Relaxed surfaces of Li2SSeCs2 (Pmma)

Miller indices refer to the conventional cell with roughly a = 6.5 Å, b = 6.5 Å, c = 8.0 Å. A slab's termination, or an adsorbate's site, needn't be the most stable one. Unless it was free, the lattice is the bulk crystal's, which may come from another functional.

A (001) slab (8 Cs, 8 Li, 4 S and 4 Se atoms), relaxed in r2SCAN:
24
Lattice="6.4783 0 0 0 6.4793 0 0 0 29.7134" pbc="T T F"
Cs 1.62 0 8.195
Cs 4.859 3.24 8.253
Se 1.62 3.24 9.592
S 4.859 0 9.692
Li 3.24 1.533 10.916
Li 6.477 1.533 10.916
Li 3.24 4.946 10.916
Li 6.477 4.946 10.916
S 1.62 0 12.158
Se 4.859 3.24 12.221
Cs 4.859 0 13.634
Cs 1.62 3.24 13.568
Cs 1.62 0 16.08
Cs 4.859 3.24 16.145
Se 1.62 3.24 17.492
S 4.859 0 17.556
Li 0.001 1.533 18.798
Li 3.238 1.533 18.798
Li 0.001 4.946 18.798
Li 3.238 4.946 18.798
S 1.62 0 20.021
Se 4.859 3.24 20.121
Cs 4.859 0 21.518
Cs 1.62 3.24 21.46

A (001) slab (12 Cs, 12 Li, 6 S and 6 Se atoms), relaxed in r2SCAN with the first 12 atoms held:
36
Lattice="6.4783 0 0 0 6.4793 0 0 0 37.6564" pbc="T T F"
Cs 1.62 0 16.133
Cs 4.859 3.24 16.198
Se 1.62 3.24 17.511
S 4.859 0 17.596
Li 0 1.531 18.828
Li 3.239 1.531 18.828
Li 0 4.949 18.828
Li 3.239 4.949 18.828
S 1.62 0 20.061
Se 4.859 3.24 20.145
Cs 4.859 0 21.523
Cs 1.62 3.24 21.459
Cs 1.62 0 8.195
Cs 4.859 3.24 8.253
Se 1.62 3.24 9.592
S 4.859 0 9.692
Li 3.24 1.533 10.916
Li 6.477 1.533 10.916
Li 3.24 4.946 10.916
Li 6.477 4.946 10.916
S 1.62 0 12.158
Se 4.859 3.24 12.221
Cs 4.859 0 13.634
Cs 1.62 3.24 13.568
Cs 1.62 0 24.023
Cs 4.859 3.24 24.088
Se 1.62 3.24 25.435
S 4.859 0 25.499
Li 0.001 1.533 26.741
Li 3.238 1.533 26.741
Li 0.001 4.946 26.741
Li 3.238 4.946 26.741
S 1.62 0 27.964
Se 4.859 3.24 28.064
Cs 1.62 3.24 29.403
Cs 4.859 0 29.461
